Relaxed point defects in Lu6Nb3C8 (P-31m)

Each is one defect in a periodic cell, named by the atoms that it adds and removes. Nearby atoms may have rearranged, and its site needn't be the most stable one. Unless it was free, the lattice is the bulk crystal's, which may come from another functional.

One interstitial H atom (C8HLu6Nb3), relaxed in r2SCAN with the lattice free:
18
Lattice="2.8648 4.9619 0 0 -9.9238 0 -2.8647 -4.9619 -8.2914" pbc="T T T"
Lu -0.986 -8.218 -6.859
Lu -0.892 -4.964 -6.859
Lu -0.986 -1.71 -6.859
C 0.96 -4.964 -5.413
C 0.953 -1.651 -5.413
C 0.953 1.647 -5.413
Nb 0 -6.618 -4.172
Nb 0 -3.31 -4.172
Nb 0 -0.002 -4.172
C -0.952 -8.276 -2.932
C -0.96 -4.964 -2.932
C -0.952 -1.651 -2.932
Lu 0.893 -4.964 -1.486
Lu 0.986 -1.71 -1.486
Lu 0.986 1.706 -1.486
C 0 -6.618 -0.027
C 0 -3.31 -0.027
H 0 -0.002 -0.027
